Relaxed crystal structures

InIBr (C2/c), relaxed in r2SCAN+rVV10:
{"group": "I2/a", "cell": {"a": 7.402, "b": 16.695, "c": 7.455, "beta": 92.77}, "sites": [["In", "4e", 0.75, 0.879, 0], ["In", "4e", 0.75, 0.3892, 0], ["Br", "8f", 0.9121, 0.9638, 0.2438], ["I", "8f", 0.4922, 0.794, 0.1669]]}

CaIBr (Pnma), relaxed in r2SCAN+rVV10:
{"group": "Pbnm", "cell": {"a": 6.771, "b": 14.507, "c": 4.391}, "sites": [["Ca", "4c", 0.0072, 0.8639, 0.25], ["Br", "4c", 0.7606, 0.2078, 0.25], ["I", "4c", 0.2569, 0.0456, 0.25]]}

CaIBr (I4/m), relaxed in r2SCAN+rVV10:
{"group": "I4/m", "cell": {"a": 14.777, "c": 4.418}, "sites": [["Ca", "8h", 0.3515, 0.1701, 0], ["I", "8h", 0.1398, 0.1796, 0], ["Br", "8h", 0.5452, 0.1544, 0]]}

PbIBr (I4/m), relaxed in r2SCAN+rVV10:
{"group": "I4/m", "cell": {"a": 15.266, "c": 4.562}, "sites": [["Pb", "8h", 0.3502, 0.1744, 0], ["I", "8h", 0.1382, 0.1749, 0], ["Br", "8h", 0.5456, 0.1553, 0]]}

YbIBr (I4/m), relaxed in r2SCAN+rVV10:
{"group": "I4/m", "cell": {"a": 14.688, "c": 4.359}, "sites": [["Yb", "8h", 0.3503, 0.1719, 0], ["I", "8h", 0.1387, 0.1771, 0], ["Br", "8h", 0.5448, 0.1545, 0]]}

CaIBr (Imma), relaxed in r2SCAN+rVV10:
{"group": "Imma", "cell": {"a": 5.725, "b": 6.242, "c": 12.744}, "sites": [["Ca", "4e", 0, 0.25, 0.8736], ["I", "4e", 0, 0.25, 0.1164], ["Br", "4e", 0, 0.25, 0.6473]]}

CaIBr (I4/m), relaxed in r2SCAN:
{"group": "I4/m", "cell": {"a": 15.025, "c": 4.447}, "sites": [["Ca", "8h", 0.351, 0.1677, 0], ["I", "8h", 0.1421, 0.1843, 0], ["Br", "8h", 0.5439, 0.1554, 0]]}

CaIBr (C2/m), relaxed in r2SCAN+rVV10:
{"group": "I2/m", "cell": {"a": 14.318, "b": 4.401, "c": 15.288, "beta": 92.19}, "sites": [["Ca", "4i", 0.8274, 0, 0.3562], ["Ca", "4i", 0.6547, 0, 0.8359], ["I", "4i", 0.8285, 0, 0.1518], ["I", "4i", 0.8708, 0, 0.8085], ["Br", "4i", 0.8187, 0, 0.5441], ["Br", "4i", 0.4577, 0, 0.8684]]}
